Relaxed structures from a DFT study of gaseous PdCl2(PMe3); name: dichloro(trimethylphosphine)palladium

They can include metastable forms and fragments. An ion may have rearranged or come apart. Learned potentials proposed many of the starting structures.

The neutral form of PdCl2(PMe3) (3 C, 2 Cl, 9 H, 1 P and 1 Pd atoms, singlet), relaxed in ωB97X-D3(BJ):
16
pbc="F F F"
Pd 2.135 -0.438 0.845
Cl 2.827 1.487 -0.135
Cl 1.617 -2.373 1.876
C 0.166 0.049 -1.727
P 0.161 -0.046 0.072
C -1.087 -1.279 0.485
C -0.49 1.518 0.686
H 0.854 0.845 -2.039
H -0.852 0.251 -2.094
H 0.52 -0.909 -2.134
H -1.176 -1.36 1.576
H -2.049 -0.979 0.042
H -0.776 -2.258 0.099
H 0.191 2.326 0.392
H -1.497 1.69 0.274
H -0.543 1.477 1.782

The cation of PdCl2(PMe3) (3 C, 2 Cl, 9 H, 1 P and 1 Pd atoms, charge +1, doublet), relaxed in ωB97X-D3(BJ):
16
pbc="F F F"
Pd 1.907 -0.112 1.35
Cl 2.697 1.618 0.271
Cl 1.103 -1.58 2.74
C 0.59 -0.119 -1.67
P 0.093 -0.022 0.048
C -1.035 -1.379 0.358
C -0.758 1.515 0.386
H 1.182 0.761 -1.948
H -0.326 -0.17 -2.281
H 1.183 -1.03 -1.835
H -1.432 -1.325 1.379
H -1.858 -1.283 -0.37
H -0.527 -2.341 0.214
H -0.119 2.368 0.122
H -1.681 1.534 -0.216
H -1.02 1.564 1.453

The anion of PdCl2(PMe3) (3 C, 2 Cl, 9 H, 1 P and 1 Pd atoms, charge -1, doublet), relaxed in ωB97X-D3(BJ):
16
pbc="F F F"
Pd 2.234 -0.477 0.91
Cl 3.171 1.526 -0.067
Cl 2.039 -2.529 2.132
C 0.094 0.081 -1.721
P 0.172 -0.083 0.095
C -1.17 -1.269 0.446
C -0.55 1.506 0.628
H 0.839 0.836 -2.014
H -0.909 0.377 -2.076
H 0.379 -0.877 -2.181
H -1.27 -1.367 1.537
H -2.133 -0.967 0.002
H -0.871 -2.256 0.063
H 0.179 2.294 0.389
H -1.516 1.717 0.137
H -0.688 1.488 1.719

The neutral form of PdCl(PMe3) (3 C, 1 Cl, 9 H, 1 P and 1 Pd atoms, doublet), relaxed in ωB97X-D3(BJ):
15
pbc="F F F"
Pd -0.318 0.298 2.48
Cl -0.608 0.572 4.731
C -0.22 1.543 -0.741
P -0.031 0.03 0.25
C -1.183 -1.133 -0.543
C 1.601 -0.595 -0.253
H -0.07 1.343 -1.814
H 0.511 2.292 -0.405
H -1.228 1.956 -0.587
H -1.077 -2.125 -0.079
H -2.216 -0.79 -0.383
H -0.991 -1.216 -1.624
H 1.778 -1.572 0.219
H 2.38 0.099 0.096
H 1.672 -0.701 -1.346

The cation of PdCl(PMe3) (3 C, 1 Cl, 9 H, 1 P and 1 Pd atoms, charge +1, singlet), relaxed in ωB97X-D3(BJ):
15
pbc="F F F"
Pd 0.456 -0.21 2.423
Cl -1.57 0.641 2.518
C -0.119 1.646 -0.308
P 0.071 -0.032 0.286
C -1.257 -1.063 -0.328
C 1.625 -0.68 -0.366
H -0.071 1.635 -1.408
H 0.691 2.275 0.087
H -1.084 2.049 0.023
H -1.141 -2.087 0.054
H -2.222 -0.66 0.003
H -1.21 -1.075 -1.429
H 1.777 -1.722 -0.049
H 2.473 -0.061 -0.039
H 1.58 -0.655 -1.467

The anion of PdCl(PMe3) (3 C, 1 Cl, 9 H, 1 P and 1 Pd atoms, charge -1, singlet), relaxed in ωB97X-D3(BJ):
15
pbc="F F F"
Pd -0.309 0.296 2.465
Cl -0.602 0.581 4.803
C -0.224 1.508 -0.738
P -0.046 0.043 0.37
C -1.153 -1.117 -0.542
C 1.571 -0.578 -0.266
H -0.067 1.259 -1.803
H 0.503 2.275 -0.431
H -1.231 1.932 -0.606
H -1.054 -2.121 -0.103
H -2.196 -0.795 -0.403
H -0.924 -1.164 -1.622
H 1.775 -1.561 0.183
H 2.367 0.109 0.059
H 1.59 -0.666 -1.368
